Relaxed structures: amorphous Fe57Ta19P16W8

A learned potential made each cell by melting and quenching, and DFT then relaxed it at 0 K.

A cell of the glass, with its volume free (Fe56P16Ta18W8), relaxed in r2SCAN:
98
Lattice="10.8782 0 0 0 10.8782 0 0 0 10.8782" pbc="T T T"
Fe 1.856 2.661 0.292
Ta 10.411 3.585 0.358
W 1.992 5.424 0.406
Fe 6.662 1.585 0.462
P 7.659 10.374 0.549
Fe 8.848 5.636 0.576
W 9.487 8.153 0.567
Fe 0.013 10.077 0.62
Fe 9.174 1.139 0.682
P 5.408 3.566 0.795
Fe 5.416 10.431 1.058
Fe 4.829 8.162 1.22
P 7.013 6.923 1.283
Fe 4.551 5.776 1.416
Fe 0.425 1.247 1.715
Fe 0.048 6.02 1.825
Ta 2.906 10.351 1.841
Fe 3.324 3.722 1.87
P 8.214 2.752 1.956
Fe 7.237 8.911 2.039
Fe 7.136 4.834 2.137
Fe 2.827 7.333 2.097
Ta 4.74 1.671 2.536
Fe 0.908 3.65 2.549
Fe 7.25 0.594 2.642
Ta 9.388 10.054 2.832
P 2.241 1.774 2.914
Fe 8.903 7.123 2.888
W 0.562 8.289 2.873
Fe 9.627 1.771 3.398
Fe 6.125 6.965 3.41
Ta 9.405 4.411 3.543
Ta 5.079 4.522 3.728
Ta 2.094 5.619 3.684
Ta 5.19 9.592 3.665
Fe 7.049 2.706 3.81
P 2.72 8.89 3.944
W 0.92 10.714 3.974
P 7.629 8.781 4.261
Fe 2.962 3.255 4.415
P 5.858 0.975 4.558
Fe 10.696 6.394 4.612
Fe 4.07 7.084 4.594
W 3.313 0.652 4.915
Fe 0.583 2.544 4.959
Fe 7.843 10.852 5.182
P 7.333 4.301 5.31
Ta 8.25 6.673 5.322
P 10.08 0.605 5.429
Fe 9.922 8.989 5.53
Fe 8.637 2.373 5.665
Fe 3.521 4.964 5.9
Fe 5.757 5.827 5.881
Fe 1.254 7.927 5.919
Fe 5.864 8.184 5.883
Ta 5.272 2.786 6.129
Fe 3.475 9.259 6.055
Fe 9.523 4.573 6.256
Ta 1.079 4.938 6.435
Fe 5.664 10.649 6.452
Fe 2.417 2.539 6.668
Ta 1.171 10.811 6.919
Fe 3.661 7.075 7.11
P 7.176 1.311 7.28
Fe 10.086 6.847 7.273
Fe 9.218 0.133 7.46
Ta 7.816 8.816 7.508
Ta 10.539 2.498 7.604
Fe 7.645 5.862 7.595
Fe 3.68 0.292 7.728
Fe 7.598 3.572 7.653
Fe 5.09 4.876 8.009
P 5.902 7.098 8.142
Fe 4.855 9.024 8.101
P 4.063 2.462 8.314
P 2.887 5.191 8.273
P 2.429 8.908 8.302
Fe 1.429 6.805 8.489
W 10.724 8.9 8.579
Fe 1.922 1.867 8.912
Fe 9.413 4.656 8.885
Fe 1.07 4.107 9.135
Ta 6.192 0.076 9.194
Fe 8.499 1.845 9.233
Fe 6.018 2.948 9.316
Fe 8.563 7.168 9.314
Fe 10.733 0.681 9.545
Fe 8.848 10.022 9.633
W 3.971 6.962 9.842
Fe 3.802 4.14 10.08
Fe 10.729 6.285 10.104
Ta 6.422 5.513 10.165
W 6.536 8.464 10.229
Fe 3.858 9.671 10.17
P 1.864 0.205 10.555
Ta 4.082 1.46 10.593
Fe 7.865 3.511 10.744
Ta 1.616 8.251 10.85

A cell of the glass, with its volume free (Fe58P16Ta20W8), relaxed in r2SCAN:
102
Lattice="11.0652 0 0 0 11.0652 0 0 0 11.0652" pbc="T T T"
P 5.072 2.994 0.062
Ta 8.251 7.885 0.1
P 9.454 5.494 0.186
Fe 2.872 1.224 0.313
Ta 5.624 0.453 0.463
Fe 4.493 5.538 0.462
W 9.905 10.18 0.452
Fe 10.71 7.321 0.709
Fe 9.162 3.224 0.97
Fe 3.31 9.656 1.026
P 0.922 0.288 1.205
Fe 8.275 0.916 1.448
P 1.646 3.546 1.422
Ta 2.151 6.218 1.408
Fe 0.987 9.124 1.692
Fe 7.315 9.809 1.682
Fe 6.578 2.748 1.793
Fe 3.893 3.678 1.818
Ta 5.344 7.587 1.812
Fe 4.197 1.444 2.32
P 5.855 4.935 2.315
Fe 0.03 2.282 2.376
Fe 8.101 5.207 2.4
Ta 10.668 4.896 2.534
Fe 9.537 8.861 2.548
P 7.793 7.461 2.6
P 0.235 7.388 2.934
Fe 10.559 0.053 2.96
Fe 2.211 11.001 3.005
W 4.647 10.024 3.122
Fe 3.951 5.799 3.156
W 6.49 0.704 3.366
Ta 8.589 2.672 3.465
Ta 2.76 8.08 3.49
Ta 2.261 3.49 3.793
Fe 6.795 8.932 3.933
Fe 5.32 3.334 3.999
Fe 8.647 10.424 4.204
Ta 6.5 6.137 4.523
Fe 3.979 1.2 4.597
Fe 8.947 4.951 4.642
Ta 0.432 9.36 4.659
Fe 10.93 3.307 4.784
Ta 9.246 7.466 4.829
Ta 0.875 6.052 4.871
Fe 1.304 1.07 4.998
P 10.009 1.115 5.035
Fe 4.802 8.097 5.155
Fe 2.961 10.169 5.179
P 7.177 3.65 5.416
Fe 7.656 1.183 5.519
Ta 3.526 5.634 5.553
Fe 5.562 10.638 5.618
P 3.794 3.085 5.818
Fe 2.38 7.997 6.152
Fe 7.202 8.693 6.153
Fe 1.551 3.728 6.338
Fe 9.049 2.941 6.409
Fe 5.457 4.571 6.542
Ta 9.647 10.226 6.781
Fe 0.103 7.852 6.936
Ta 10.206 5.183 6.99
W 3.372 0.864 7.101
Fe 4.05 9.362 7.121
W 0.062 1.87 7.207
Ta 5.881 2.059 7.198
Fe 6.263 6.723 7.245
P 7.269 10.767 7.161
P 8.984 7.548 7.324
P 1.63 6.01 7.408
W 1.294 10.311 7.448
Fe 3.274 3.549 7.926
W 7.464 4.234 7.922
Fe 3.986 6.778 7.869
Fe 8.386 1.39 8.202
Fe 1.886 8.161 8.585
Fe 1.001 3.934 8.741
P 5.265 8.525 8.733
Fe 7.57 8.72 8.663
Fe 5.753 10.941 8.728
Fe 8.405 6.238 9.045
Fe 10.465 0.331 9.107
Fe 1.829 1.521 9.064
Ta 5.038 4.578 9.112
Fe 10.188 8.882 9.159
W 11.001 6.415 9.35
Fe 4.365 1.787 9.389
Ta 9.577 3.623 9.368
Ta 3.463 10.334 9.511
Fe 2.493 5.8 9.633
Fe 6.933 2.294 9.885
Fe 6.158 6.801 9.855
Fe 7.837 10.591 10.084
Fe 1.137 10.28 10.261
P 9.122 1.464 10.51
Fe 2.806 3.573 10.518
Fe 3.91 7.59 10.453
P 1.658 8.078 10.772
Fe 5.845 9.185 10.809
Fe 0.412 2.089 10.904
Fe 0.45 4.625 11.014
Ta 7.098 4.766 11.018

A cell of the glass, with its volume free (Fe56P16Ta18W8), relaxed in r2SCAN:
98
Lattice="10.9019 0 0 0 10.9019 0 0 0 10.9019" pbc="T T T"
P 5.072 10.044 0.037
P 9.245 2.263 0.086
Fe 9.797 4.694 0.054
P 2.173 7.786 0.313
Fe 7.126 5.383 0.511
Fe 3.173 3.746 0.728
Fe 2.744 10.173 0.897
Fe 0.093 6.777 1.014
Fe 0.483 0.067 1.327
Ta 5.599 3.211 1.358
P 5.049 5.956 1.398
Fe 4.223 8.425 1.613
W 8.867 0.43 1.668
Fe 2.29 1.678 1.738
Fe 6.739 9.785 1.655
Fe 4.65 0.48 1.772
Fe 0.6 4.547 1.781
Fe 6.87 7.471 1.866
Fe 10.557 2.401 2.084
W 8.21 3.379 2.074
W 2.641 6.149 2.071
W 9.222 8.681 2.078
W 9.127 5.986 2.501
Ta 1.188 8.823 2.502
Fe 6.64 1.175 2.868
Fe 6.625 5.254 3.015
P 2.264 3.654 3.052
Fe 4.346 4.484 3.306
Fe 3.971 2.031 3.392
Fe 4.888 6.86 3.466
P 10.352 10.496 3.605
Fe 0.782 6.641 3.725
Ta 5.302 9.666 3.722
Fe 3.006 10.651 3.687
Fe 8.933 1.779 3.96
Ta 1.063 1.428 4.089
Fe 3.008 8.195 4.169
W 7.969 10.305 4.223
Ta 0.071 4.148 4.308
W 6.239 3.046 4.406
Ta 7.438 7.552 4.434
Fe 9.929 8.488 4.642
Fe 8.248 4.582 4.705
Fe 2.953 5.872 4.777
P 9.779 6.266 4.956
Fe 1.178 9.52 5.23
P 5.011 7.891 5.39
Ta 4.729 1.013 5.58
Ta 3.133 3.44 5.574
Ta 5.746 5.418 5.657
P 9.404 2.655 5.889
P 2.056 7.493 6.143
Fe 2.084 0.628 6.227
Fe 7.436 1.244 6.195
Fe 6.263 9.97 6.301
Ta 10.227 0.161 6.48
Fe 0.744 2.825 6.553
Fe 8.426 9.209 6.584
Fe 10.026 4.706 6.735
Ta 3.596 9.441 6.738
Fe 1.515 5.277 6.773
Fe 10.834 7.851 6.83
Fe 7.61 3.859 6.932
Ta 8.358 6.575 6.986
Fe 5.236 3.267 7.155
Fe 6.019 7.654 7.263
Fe 3.881 5.404 7.553
P 3.397 1.813 7.67
Fe 1.155 9.809 8.022
Fe 5.296 0.741 8.137
Fe 7.842 10.793 8.321
Fe 1.241 1.473 8.357
P 6.917 2.177 8.379
Ta 9.44 2.373 8.427
Fe 9.682 8.847 8.634
Fe 0.438 4.269 8.723
Ta 6.331 5.538 8.734
Ta 1.999 7.196 8.662
P 8.853 4.915 8.805
P 4.438 7.38 8.797
P 7.573 8.207 8.789
Fe 5.692 9.531 8.848
Fe 2.743 3.749 8.85
Fe 10.497 6.501 9.005
Fe 3.271 9.366 9.531
Fe 5.145 3.362 9.583
W 10.058 0.181 9.782
P 1.533 0.021 10.072
Fe 7.585 3.542 10.097
Ta 3.679 1.39 10.277
Fe 4.095 5.549 10.274
Fe 1.558 5.357 10.55
Fe 5.944 7.7 10.594
Fe 8.096 9.446 10.642
Ta 6.877 1.052 10.724
Ta 0.875 2.59 10.655
Fe 8.744 7.079 10.739
Fe 10.841 8.856 10.784

A cell of the glass, with its volume free (Fe58P16Ta20W8), relaxed in r2SCAN:
102
Lattice="11.0513 0 0 0 11.0513 0 0 0 11.0513" pbc="T T T"
Fe 0.709 5.901 0.232
P 7.429 9.584 0.249
Fe 2.973 6.732 0.33
P 8.558 3.201 0.399
Fe 9.519 5.35 0.381
Ta 1.815 1.925 0.532
Fe 10.109 1.498 0.795
Ta 0.61 8.64 0.847
Fe 8.787 7.906 0.875
Fe 7.635 0.902 0.989
Fe 2.668 4.312 1.066
P 0.365 3.899 1.21
Ta 5.829 7.467 1.342
Ta 5.356 10.284 1.422
Ta 4.778 1.987 1.514
Fe 2.781 10.544 1.562
P 5.929 4.861 1.652
Fe 0.422 11.03 1.934
Fe 7.975 5.797 2.083
Fe 7.249 3.223 2.232
P 1.598 6.696 2.164
Fe 3.249 8.333 2.247
Ta 9.154 9.977 2.49
Fe 9.515 4.046 2.688
W 3.877 5.708 2.814
Fe 0.512 2.439 2.928
Ta 10.259 6.94 2.918
Fe 9.236 1.58 3.054
Fe 3.006 3.052 3.075
P 7.735 7.815 3.24
P 2.373 0.862 3.254
W 6.74 0.991 3.404
Fe 5.314 3.48 3.595
Fe 5.237 8.24 3.684
W 0.863 8.972 3.701
Fe 4.416 10.591 3.773
W 6.221 5.771 4.038
Fe 0.117 0.215 4.306
P 1.415 4.027 4.328
Fe 6.916 9.795 4.348
P 3.2 8.689 4.535
Fe 10.536 4.956 4.622
Ta 1.821 6.451 4.611
Fe 8.633 6.154 4.849
Ta 7.745 3.154 4.915
Fe 9.248 8.735 4.867
Fe 1.812 2.055 5.15
Fe 10.396 2.589 5.058
W 8.876 0.31 5.229
Ta 4.464 1.729 5.152
Fe 3.482 4.5 5.209
Fe 2.31 10.629 5.363
Fe 6.914 7.745 5.552
W 4.432 6.824 5.832
P 5.512 4.043 5.972
Fe 6.556 0.732 6.06
Fe 0.087 9.567 6.328
Ta 4.835 9.611 6.319
Ta 10.83 6.866 6.408
Fe 2.116 8.301 6.498
Fe 1.062 4.092 6.665
Fe 9.493 4.514 6.683
Fe 7.155 5.379 6.722
Ta 0.223 0.926 6.925
P 2.728 1.153 6.956
Fe 7.297 9.729 6.959
Fe 8.739 2.103 7.214
P 9.201 8.649 7.181
Fe 3.48 3.258 7.349
Fe 2.352 5.933 7.343
Fe 6.227 2.708 7.824
W 6.361 7.46 7.909
Fe 9.183 10.842 8.049
Fe 4.626 0.87 8.067
P 10.694 3.107 8.139
Fe 8.834 6.575 8.157
Fe 3.909 7.844 8.183
P 6.994 0.503 8.277
Ta 2.59 10.113 8.315
Ta 4.909 5.137 8.386
Fe 10.937 9.413 8.742
Fe 10.844 5.429 8.771
Fe 1.927 1.799 9.021
Ta 8.329 4.114 8.988
Ta 1.493 7.458 9.224
Fe 8.339 8.666 9.38
Ta 5.627 9.618 9.402
Fe 10.675 1.064 9.48
Ta 2.072 4.458 9.467
Fe 8.335 1.571 9.77
W 4.129 2.801 9.9
P 4.859 7.157 10.037
Fe 5.962 1.069 10.222
P 10.086 7.284 10.166
Fe 10.576 3.42 10.295
Fe 3.685 0.294 10.439
Ta 7.221 6.208 10.389
Fe 1.23 10.637 10.499
Fe 6.43 3.413 10.714
Fe 3.357 8.967 10.745
Fe 9.643 10.298 10.828
Fe 4.638 5.072 10.995
